Relaxed structures from a DFT study of interstitial O at the extrinsic stacking fault on (111) in Ge (Fd-3m)

They can include metastable forms, forms that only their symmetry keeps from distorting, and reference structures, such as a clean host or a free molecule. Many lattices were held, and may come from another functional. Learned potentials proposed many of the starting structures, and made any amorphous part.

A periodic cell with the fault and a point defect at one site (168 Ge and 1 O atoms), relaxed in r2SCAN:
169
Lattice="12.0491 -6.9566 0 0 13.9131 0 0 0 22.9983" pbc="T T T"
Ge 6.022 -3.466 2.44
Ge 10.023 -3.452 2.407
Ge 0.004 0.015 2.446
Ge 4.011 0.011 2.444
Ge 8.026 0.017 2.435
Ge 2.01 3.497 2.421
Ge 6.045 3.508 2.402
Ge 10.047 3.493 2.439
Ge 0.001 6.971 2.436
Ge 4.017 6.975 2.439
Ge 8.042 6.969 2.441
Ge 2.007 10.468 2.46
Ge 12.028 -4.603 3.209
Ge 10.035 -1.14 3.244
Ge 8.034 2.338 3.249
Ge 4.044 2.351 3.198
Ge 8.035 -4.623 3.253
Ge 2.006 -1.128 3.316
Ge 6.022 -1.146 3.259
Ge 2.011 5.811 3.251
Ge 6.029 5.817 3.25
Ge 10.05 5.809 3.268
Ge 0.003 9.288 3.26
Ge 4.014 9.294 3.262
Ge 4.067 2.387 5.636
Ge 8.043 -4.622 5.713
Ge 12.013 -4.573 5.651
Ge 6.02 -1.15 5.719
Ge 10.028 -1.127 5.701
Ge 8.028 2.342 5.709
Ge 2.009 5.814 5.71
Ge 6.033 5.831 5.709
Ge 10.055 5.802 5.731
Ge 0.005 9.3 5.719
Ge 4.009 9.302 5.721
Ge 2.001 -1.078 5.798
Ge 2.024 1.328 6.407
Ge 10.057 -5.784 6.531
Ge 8.035 -2.305 6.536
Ge 12.032 -2.274 6.526
Ge 6.021 1.175 6.522
Ge 10.035 1.184 6.531
Ge 4.032 4.672 6.529
Ge 8.032 4.658 6.539
Ge 2.008 8.128 6.538
Ge 6.029 8.144 6.535
Ge 4.008 -2.294 6.558
Ge 0.012 11.603 6.585
Ge 1.971 1.572 8.837
Ge 10.089 -5.807 9.011
Ge 8.014 -2.368 9.015
Ge 11.994 -2.213 9.007
O 1.499 -0.147 9.013
Ge 6.027 1.145 9.004
Ge 9.961 1.105 9.007
Ge 4.033 4.634 9.014
Ge 8.044 4.642 9.02
Ge 2.016 8.092 9.019
Ge 6.045 8.074 9.014
Ge 4.072 11.512 9.03
Ge 11.962 4.413 9.051
Ge 11.996 -4.488 9.838
Ge 6.031 -1.175 9.848
Ge 9.966 -1.164 9.849
Ge 8.016 2.327 9.841
Ge 2.014 5.785 9.837
Ge 6.035 5.779 9.843
Ge 10.071 5.774 9.845
Ge 8.048 9.228 9.835
Ge 11.982 2.144 9.861
Ge 4.054 2.325 9.856
Ge 4.047 9.213 9.851
Ge 1.96 12.312 9.947
Ge 6.03 -1.174 12.3
Ge 10.032 -1.175 12.302
Ge 0.006 2.326 12.288
Ge 4.014 2.307 12.307
Ge 8.03 2.306 12.296
Ge 12.04 2.279 12.31
Ge 2.008 5.788 12.294
Ge 6.025 5.78 12.298
Ge 10.039 5.781 12.296
Ge 4.021 9.252 12.305
Ge 8.035 9.256 12.29
Ge 2.009 12.709 12.352
Ge 10.036 -3.495 13.122
Ge 4.021 -0.017 13.119
Ge 8.031 -0.01 13.126
Ge 12.043 -0.03 13.134
Ge 2.009 3.473 13.124
Ge 6.025 3.463 13.126
Ge 10.04 3.461 13.12
Ge 4.018 6.937 13.125
Ge 8.032 6.941 13.119
Ge 12.045 6.951 13.101
Ge 6.027 10.418 13.118
Ge 2.004 10.388 13.15
Ge 10.037 -3.487 15.602
Ge 0.001 -0.001 15.585
Ge 4.015 -0.009 15.598
Ge 8.03 -0.005 15.604
Ge 12.046 -0.018 15.61
Ge 2.009 3.473 15.603
Ge 6.024 3.47 15.604
Ge 10.041 3.469 15.6
Ge 4.017 6.946 15.604
Ge 8.033 6.947 15.598
Ge 2.005 10.408 15.622
Ge 6.025 10.426 15.599
Ge 6.023 -1.167 16.42
Ge 10.035 -1.169 16.427
Ge 0 2.314 16.421
Ge 4.016 2.311 16.423
Ge 8.033 2.314 16.426
Ge 12.041 2.302 16.433
Ge 2.01 5.791 16.43
Ge 6.027 5.79 16.424
Ge 10.047 5.793 16.413
Ge 4.023 9.263 16.431
Ge 8.032 9.266 16.424
Ge 2.005 12.742 16.414
Ge 8.033 -4.639 18.881
Ge 6.02 -1.159 18.876
Ge 10.037 -1.159 18.883
Ge 0.001 2.32 18.879
Ge 4.015 2.32 18.881
Ge 8.032 2.32 18.883
Ge 12.045 2.316 18.889
Ge 2.009 5.801 18.886
Ge 6.027 5.799 18.88
Ge 10.047 5.8 18.871
Ge 4.02 9.274 18.888
Ge 2.007 12.753 18.874
Ge 10.044 -5.796 19.697
Ge 4.014 -2.317 19.698
Ge 8.027 -2.316 19.693
Ge 2.008 1.159 19.697
Ge 6.023 1.16 19.698
Ge 10.038 1.159 19.704
Ge 0 4.641 19.695
Ge 4.018 4.642 19.696
Ge 8.041 4.643 19.689
Ge 2.009 8.122 19.707
Ge 6.028 8.116 19.705
Ge 0.001 11.596 19.698
Ge 8.024 -2.307 22.148
Ge 8.044 4.651 22.144
Ge 10.044 -5.789 22.156
Ge 4.015 -2.31 22.158
Ge 2.008 1.166 22.156
Ge 6.021 1.168 22.157
Ge 10.039 1.168 22.162
Ge -0.001 4.649 22.151
Ge 4.019 4.651 22.152
Ge 2.009 8.132 22.167
Ge 6.028 8.124 22.163
Ge 0.002 11.604 22.158
Ge 6.023 -3.469 22.979
Ge 10.033 -3.462 22.955
Ge 0.003 0.008 22.983
Ge 4.014 0.007 22.981
Ge 8.029 0.01 22.975
Ge 2.01 3.491 22.964
Ge 6.037 3.496 22.951
Ge 10.045 3.489 22.978
Ge 0.001 6.967 22.976
Ge 4.018 6.968 22.978
Ge 8.04 6.966 22.979
Ge 2.008 10.454 22.993

A periodic cell with the fault and a point defect at one site (168 Ge and 1 O atoms), relaxed in r2SCAN:
169
Lattice="12.0491 -6.9566 0 0 13.9131 0 0 0 22.9983" pbc="T T T"
Ge 6.024 -3.479 2.437
Ge 10.031 -3.471 2.428
Ge 4.016 -0.004 2.427
Ge 8.033 0 2.435
Ge 12.034 0.01 2.419
Ge 2.004 3.48 2.428
Ge 6.028 3.48 2.427
Ge 10.044 3.483 2.436
Ge 4.016 6.962 2.427
Ge 8.044 6.967 2.42
Ge 12.047 6.956 2.432
Ge 2.006 10.43 2.431
Ge 12.038 -4.632 3.231
Ge 6.025 -1.161 3.248
Ge 4.018 2.317 3.235
Ge 8.038 2.322 3.245
Ge 1.99 5.811 3.213
Ge 6.042 5.81 3.214
Ge 2.008 12.745 3.235
Ge 8.033 -4.635 3.258
Ge 10.04 -1.156 3.256
Ge 12.048 2.321 3.257
Ge 10.041 5.801 3.255
Ge 4.016 9.276 3.255
Ge 8.034 -4.634 5.718
Ge 12.027 -4.631 5.679
Ge 6.025 -1.163 5.701
Ge 10.044 -1.158 5.715
Ge 4.011 2.33 5.688
Ge 8.041 2.321 5.698
Ge 12.046 2.321 5.717
Ge 1.978 5.827 5.654
Ge 6.056 5.824 5.654
Ge 10.04 5.802 5.715
Ge 4.015 9.275 5.714
Ge 2.007 12.735 5.682
Ge 4.017 4.704 6.378
Ge 10.042 -5.794 6.545
Ge 4.018 -2.317 6.53
Ge 8.035 -2.315 6.537
Ge 1.979 1.146 6.452
Ge 6.035 1.158 6.505
Ge 10.041 1.16 6.542
Ge 0.007 4.636 6.526
Ge 8.032 4.637 6.526
Ge 2.005 8.12 6.541
Ge 6.028 8.12 6.536
Ge -0.001 11.596 6.534
Ge 4.029 4.714 8.807
Ge 1.969 1.109 8.908
Ge 10.065 -5.796 9.033
Ge 8.042 -2.331 9.02
Ge 6.073 1.127 8.984
Ge 10.045 1.151 9.027
Ge 0.014 4.631 9.01
Ge 8.04 4.637 9.009
Ge 2.012 8.085 9.029
Ge 6.037 8.095 9.022
Ge 0.006 11.579 9.017
Ge 4.022 11.576 9.013
Ge 4.002 2.357 9.393
Ge 6.028 -1.178 9.838
Ge 10.05 -1.172 9.843
Ge 0.037 2.317 9.845
Ge 8.04 2.322 9.847
Ge 2.038 5.752 9.83
Ge 6.014 5.764 9.821
Ge 10.05 5.79 9.839
Ge 0.008 9.261 9.84
Ge 4.023 9.255 9.835
Ge 8.043 9.262 9.84
Ge 2.015 12.741 9.827
O 3.716 2.908 11.068
Ge 6.04 -1.171 12.296
Ge 10.056 -1.174 12.3
Ge 0.032 2.312 12.315
Ge 8.039 2.308 12.309
Ge 2.033 5.749 12.304
Ge 6.008 5.762 12.291
Ge 10.042 5.786 12.296
Ge 0.009 9.261 12.295
Ge 4.023 9.261 12.292
Ge 8.039 9.261 12.295
Ge 2.002 12.749 12.288
Ge 3.996 2.353 12.744
Ge 10.052 -3.498 13.115
Ge 4.02 -0.057 13.148
Ge 8.046 -0.012 13.123
Ge 10.05 3.466 13.119
Ge 0.025 6.938 13.106
Ge 4.017 6.941 13.126
Ge 8.019 6.936 13.102
Ge 12.046 6.95 13.126
Ge 2.014 10.427 13.108
Ge 6.03 10.422 13.115
Ge 6.091 3.488 13.239
Ge 1.936 3.504 13.324
Ge 6.019 -3.476 15.597
Ge 10.036 -3.477 15.6
Ge 0.001 0.003 15.609
Ge 4.012 -0.006 15.628
Ge 8.03 0.002 15.606
Ge 12.047 0.007 15.594
Ge 10.04 3.482 15.602
Ge 4.014 6.951 15.611
Ge 8.029 6.961 15.59
Ge 2.008 10.438 15.592
Ge 6.054 3.5 15.692
Ge 1.952 3.512 15.754
Ge 8.028 -4.634 16.416
Ge 6.027 -1.159 16.433
Ge 10.042 -1.156 16.421
Ge 4.01 2.332 16.449
Ge 10.037 5.803 16.42
Ge 0 9.282 16.417
Ge 4.013 9.276 16.419
Ge 2.003 12.751 16.436
Ge 12.011 -4.649 16.481
Ge 8.052 2.313 16.458
Ge 1.997 5.84 16.481
Ge 6.03 5.824 16.46
Ge 8.029 -4.636 18.877
Ge 12.028 -4.645 18.921
Ge 6.025 -1.159 18.887
Ge 10.04 -1.157 18.88
Ge 4.016 2.318 18.902
Ge 8.041 2.315 18.904
Ge 12.047 2.322 18.877
Ge 2.004 5.821 18.922
Ge 6.024 5.813 18.907
Ge 10.035 5.8 18.88
Ge 4.013 9.28 18.879
Ge 2.002 12.752 18.89
Ge 4.015 -2.317 19.699
Ge 8.033 -2.318 19.697
Ge 12.044 -2.315 19.708
Ge 2.003 1.158 19.708
Ge 6.027 1.158 19.708
Ge 10.047 1.159 19.706
Ge 4.015 4.644 19.708
Ge 8.033 4.64 19.704
Ge 12.042 4.639 19.699
Ge 2.006 8.137 19.717
Ge 6.022 8.131 19.708
Ge 10.024 8.112 19.715
Ge 8.029 -2.316 22.153
Ge 12.042 -2.314 22.162
Ge 2.005 1.158 22.162
Ge 6.025 1.159 22.162
Ge 10.038 1.163 22.157
Ge 4.015 4.641 22.162
Ge 8.034 4.641 22.159
Ge 12.045 4.639 22.155
Ge 2.004 8.126 22.165
Ge 6.023 8.125 22.161
Ge 10.035 8.118 22.163
Ge 4.014 11.593 22.156
Ge 6.023 -3.473 22.98
Ge 10.033 -3.474 22.973
Ge 4.016 -0.001 22.972
Ge 8.034 0.001 22.977
Ge 12.042 0.008 22.969
Ge 2.005 3.48 22.971
Ge 6.026 3.48 22.972
Ge 10.041 3.482 22.977
Ge 4.015 6.964 22.972
Ge 8.033 6.962 22.97
Ge 12.044 6.957 22.974
Ge 2.005 10.44 22.977

A periodic cell with the fault and a point defect at one site (168 Ge and 1 O atoms), relaxed in r2SCAN:
169
Lattice="12.0491 -6.9566 0 0 13.9131 0 0 0 22.9983" pbc="T T T"
Ge 9.984 -3.448 2.353
Ge 4.021 -0.005 2.421
Ge 8.032 0.001 2.439
Ge 2.009 3.483 2.405
Ge 6.041 3.489 2.405
Ge 10.042 3.478 2.442
Ge 12.043 6.949 2.404
Ge 0 6.952 2.437
Ge 4.015 6.952 2.442
Ge 8.034 6.955 2.438
Ge 2.005 10.411 2.404
Ge 6.021 10.431 2.44
Ge 11.987 -4.604 3.092
Ge 4.04 2.329 3.202
Ge 2.009 12.725 3.2
Ge 6.026 -1.162 3.254
Ge 10.04 -1.16 3.253
Ge 8.032 2.32 3.255
Ge 2.007 5.79 3.256
Ge 6.027 5.796 3.256
Ge 10.044 5.799 3.256
Ge 0.001 9.271 3.256
Ge 4.013 9.272 3.255
Ge 8.031 9.274 3.254
Ge 11.982 -4.602 5.502
Ge 2.023 12.687 5.648
Ge 8.054 -4.648 5.719
Ge 6.036 -1.169 5.713
Ge 10.058 -1.177 5.719
Ge 4.077 2.335 5.651
Ge 8.047 2.312 5.717
Ge 2.008 5.783 5.718
Ge 6.033 5.787 5.718
Ge 10.051 5.8 5.718
Ge 0.01 9.269 5.718
Ge 4.028 9.262 5.717
Ge 1.975 1.174 6.091
Ge 10.085 -5.788 6.529
Ge 8.044 -2.327 6.538
Ge 6.041 1.15 6.537
Ge 10.054 1.146 6.537
Ge 0.013 4.592 6.529
Ge 4.022 4.629 6.536
Ge 8.046 4.633 6.539
Ge 2.017 8.105 6.538
Ge 6.041 8.107 6.537
Ge 0.009 11.591 6.536
Ge 4.032 11.582 6.537
O 1.457 1.461 7.777
Ge 10.086 -5.789 9.029
Ge 8.045 -2.328 9.02
Ge 6.041 1.149 9.022
Ge 10.055 1.146 9.021
Ge 0.014 4.592 9.029
Ge 4.022 4.629 9.021
Ge 8.046 4.633 9.019
Ge 2.018 8.104 9.019
Ge 6.042 8.107 9.022
Ge 0.01 11.591 9.021
Ge 4.033 11.582 9.022
Ge 1.976 1.174 9.463
Ge 8.054 -4.649 9.838
Ge 6.038 -1.17 9.846
Ge 10.058 -1.177 9.838
Ge 8.048 2.312 9.839
Ge 2.008 5.783 9.841
Ge 6.033 5.787 9.839
Ge 10.051 5.799 9.841
Ge 0.01 9.268 9.839
Ge 4.027 9.261 9.839
Ge 4.077 2.334 9.905
Ge 2.023 12.687 9.907
Ge 11.984 -4.603 10.052
Ge 6.028 -1.163 12.302
Ge 10.04 -1.161 12.299
Ge 4.04 2.33 12.349
Ge 8.032 2.321 12.297
Ge 2.008 5.791 12.3
Ge 6.028 5.795 12.297
Ge 10.045 5.798 12.3
Ge 0.001 9.271 12.297
Ge 4.013 9.272 12.297
Ge 8.032 9.274 12.3
Ge 2.009 12.724 12.351
Ge 11.987 -4.604 12.457
Ge 4.02 -0.005 13.132
Ge 8.035 0.004 13.117
Ge 12.047 -0.005 13.119
Ge 10.042 3.476 13.116
Ge 4.017 6.953 13.116
Ge 8.034 6.956 13.119
Ge 6.02 10.428 13.117
Ge 9.985 -3.448 13.204
Ge 2.009 3.482 13.152
Ge 6.041 3.488 13.152
Ge 12.044 6.95 13.152
Ge 2.005 10.41 13.153
Ge 4.013 -0.001 15.606
Ge 8.029 0.002 15.599
Ge 12.046 -0.006 15.6
Ge 2.012 3.481 15.623
Ge 6.034 3.483 15.623
Ge 10.042 3.475 15.597
Ge 12.046 6.948 15.623
Ge 4.017 6.953 15.597
Ge 8.034 6.957 15.6
Ge 2.006 10.419 15.624
Ge 6.019 10.432 15.599
Ge 10.012 -3.465 15.661
Ge 12.043 -4.636 16.429
Ge 6.021 -1.16 16.415
Ge 10.036 -1.143 16.444
Ge 4.022 2.318 16.43
Ge 8.039 2.317 16.429
Ge 12.043 2.31 16.428
Ge 2.009 5.801 16.425
Ge 6.028 5.804 16.428
Ge 10.036 5.791 16.425
Ge 4.02 9.268 16.43
Ge 8.014 9.268 16.444
Ge 2.01 12.746 16.431
Ge 12.045 -4.639 18.883
Ge 6.016 -1.157 18.866
Ge 10.036 -1.15 18.893
Ge 4.017 2.317 18.884
Ge 8.035 2.317 18.884
Ge 12.043 2.311 18.882
Ge 2.007 5.797 18.876
Ge 6.026 5.801 18.882
Ge 10.038 5.793 18.877
Ge 4.016 9.27 18.885
Ge 8.019 9.27 18.893
Ge 2.007 12.749 18.884
Ge 8.018 -2.313 19.679
Ge 12.048 -2.316 19.692
Ge 2.007 1.157 19.695
Ge 6.026 1.157 19.695
Ge 10.038 1.163 19.714
Ge 4.018 4.64 19.689
Ge 8.034 4.638 19.694
Ge 12.046 4.631 19.689
Ge 2.006 8.111 19.694
Ge 6.018 8.112 19.714
Ge 10.036 8.112 19.692
Ge 4.017 11.59 19.696
Ge 8.007 -2.307 22.127
Ge 12.045 -2.317 22.146
Ge 4.02 4.641 22.143
Ge 8.039 4.64 22.148
Ge 12.046 4.628 22.143
Ge 2.007 8.105 22.148
Ge 10.034 8.114 22.146
Ge 2.007 1.157 22.15
Ge 6.026 1.159 22.151
Ge 10.039 1.16 22.168
Ge 6.02 8.113 22.168
Ge 4.015 11.589 22.152
Ge 10.011 -3.464 22.915
Ge 4.018 -0.003 22.964
Ge 8.03 0 22.977
Ge 2.013 3.483 22.952
Ge 6.033 3.483 22.953
Ge 10.041 3.479 22.981
Ge 12.046 6.947 22.952
Ge -0.001 6.954 22.977
Ge 4.014 6.953 22.981
Ge 8.032 6.955 22.977
Ge 2.006 10.421 22.952
Ge 6.021 10.434 22.978

A periodic cell with the fault and a point defect at one site (168 Ge and 1 O atoms), relaxed in r2SCAN:
169
Lattice="12.0491 -6.9566 0 0 13.9131 0 0 0 22.9983" pbc="T T T"
Ge 10.073 -3.486 0.009
Ge 0.008 0.026 0.017
O 0.874 2.661 2.227
Ge 2.352 3.665 2.239
Ge 3.984 0.005 2.432
Ge 8.003 -0.034 2.434
Ge 12.029 -0.021 2.431
Ge 10.01 3.395 2.427
Ge 6.075 3.473 2.425
Ge 8 6.939 2.437
Ge 4.02 6.979 2.427
Ge 1.978 10.431 2.435
Ge 5.95 10.437 2.429
Ge 9.877 -3.498 2.467
Ge 11.919 6.796 2.472
Ge 5.985 -1.171 3.256
Ge 10.015 -1.18 3.265
Ge 4.099 2.316 3.263
Ge 8.028 2.266 3.256
Ge 12.033 2.296 3.257
Ge 9.939 5.671 3.273
Ge 2.017 5.848 3.266
Ge 6.005 5.786 3.256
Ge 3.975 9.282 3.255
Ge 7.906 9.255 3.269
Ge 1.971 12.749 3.264
Ge 11.664 -4.876 3.361
Ge 6.007 -1.17 5.714
Ge 10.022 -1.167 5.719
Ge 4.015 2.316 5.718
Ge 8.02 2.304 5.716
Ge 12.035 2.306 5.715
Ge 2.004 5.791 5.721
Ge 6.013 5.788 5.716
Ge 10.014 5.772 5.726
Ge 4.001 9.265 5.715
Ge 8.004 9.262 5.724
Ge 1.994 12.738 5.718
Ge 12.034 -4.65 5.763
Ge 8.016 -2.329 6.538
Ge 12.037 -2.317 6.538
Ge 2.01 1.145 6.535
Ge 6.015 1.146 6.544
Ge 10.029 1.151 6.543
Ge 4.01 4.632 6.544
Ge 12.034 4.625 6.539
Ge 1.995 8.11 6.544
Ge 6.005 8.103 6.549
Ge 4.004 11.583 6.541
Ge 8.012 4.62 6.552
Ge 10.014 8.097 6.553
Ge 8.025 -2.324 9.017
Ge 12.044 -2.324 9.018
Ge 6.019 1.15 9.023
Ge 2.006 1.153 9.016
Ge 10.035 1.153 9.022
Ge 4.01 4.631 9.023
Ge 8.02 4.625 9.029
Ge 12.043 4.629 9.018
Ge 2.001 8.11 9.023
Ge 6.012 8.107 9.027
Ge 10.024 8.102 9.028
Ge 4.01 11.586 9.021
Ge 12.04 -4.647 9.833
Ge 6.018 -1.169 9.843
Ge 10.034 -1.167 9.84
Ge 4.011 2.312 9.842
Ge 8.026 2.307 9.847
Ge 12.042 2.313 9.843
Ge 2.002 5.79 9.843
Ge 6.016 5.789 9.849
Ge 10.033 5.782 9.842
Ge 4.007 9.27 9.846
Ge 8.02 9.272 9.841
Ge 2.001 12.747 9.839
Ge 8.034 -4.634 12.292
Ge 2.01 -1.161 12.293
Ge 6.027 -1.163 12.296
Ge 10.043 -1.161 12.294
Ge 0.002 2.317 12.288
Ge 4.018 2.316 12.296
Ge 8.035 2.314 12.299
Ge 2.009 5.795 12.296
Ge 6.027 5.796 12.3
Ge 10.047 5.792 12.292
Ge 0.002 9.275 12.296
Ge 4.017 9.275 12.299
Ge 6.026 -3.48 13.119
Ge 10.045 -3.48 13.115
Ge 0.003 0 13.114
Ge 4.019 -0.004 13.115
Ge 8.035 -0.004 13.119
Ge 2.009 3.475 13.115
Ge 6.027 3.474 13.117
Ge 10.043 3.476 13.119
Ge 0.001 6.956 13.115
Ge 4.017 6.956 13.117
Ge 8.042 6.959 13.103
Ge 2.009 10.435 13.119
Ge 6.035 -3.476 15.599
Ge 10.054 -3.474 15.596
Ge 0.013 0.005 15.595
Ge 4.028 0 15.594
Ge 8.043 0 15.599
Ge 2.017 3.48 15.596
Ge 6.035 3.48 15.595
Ge 10.051 3.482 15.598
Ge 0.009 6.962 15.594
Ge 4.026 6.961 15.595
Ge 8.059 6.969 15.575
Ge 2.017 10.44 15.599
Ge 8.048 -4.632 16.417
Ge 2.021 -1.153 16.421
Ge 6.036 -1.157 16.422
Ge 10.055 -1.156 16.42
Ge 0.012 2.323 16.423
Ge 4.026 2.318 16.416
Ge 8.044 2.321 16.417
Ge 2.016 5.802 16.415
Ge 6.056 5.812 16.381
Ge 10.056 5.803 16.416
Ge 0.011 9.28 16.421
Ge 4.026 9.28 16.418
Ge 6.078 5.826 18.823
Ge 8.053 -4.628 18.876
Ge 6.04 -1.156 18.88
Ge 10.06 -1.156 18.878
Ge 2.023 -1.148 18.88
Ge 0.016 2.325 18.884
Ge 4.029 2.322 18.873
Ge 8.047 2.324 18.875
Ge 2.022 5.803 18.872
Ge 10.063 5.806 18.875
Ge 0.013 9.283 18.88
Ge 4.03 9.283 18.876
Ge 4.079 4.671 19.601
Ge 10.058 -5.79 19.704
Ge 4.029 -2.311 19.696
Ge 8.052 -2.312 19.7
Ge 2.02 1.167 19.717
Ge 6.039 1.165 19.693
Ge 10.055 1.163 19.694
Ge 0.016 4.641 19.712
Ge 8.057 4.646 19.685
Ge 2.022 8.122 19.693
Ge 6.044 8.128 19.687
Ge 0.018 11.604 19.7
Ge 4.138 4.706 22.027
Ge 8.066 4.644 22.146
Ge 6.047 8.138 22.149
Ge 10.053 -5.793 22.166
Ge 4.031 -2.309 22.155
Ge 8.072 -2.315 22.161
Ge 2.026 1.196 22.183
Ge 6.039 1.164 22.152
Ge 10.055 1.165 22.152
Ge 0.042 4.639 22.176
Ge 2.021 8.125 22.152
Ge 0.024 11.624 22.161
Ge 2.168 3.573 22.821
Ge 6.045 -3.461 22.969
Ge 4.026 0.011 22.973
Ge 8.046 0.004 22.974
Ge 6.063 3.488 22.956
Ge 10.068 3.484 22.968
Ge 0.014 6.961 22.971
Ge 4.043 6.98 22.958
Ge 8.041 6.96 22.975
Ge 2.021 10.444 22.974
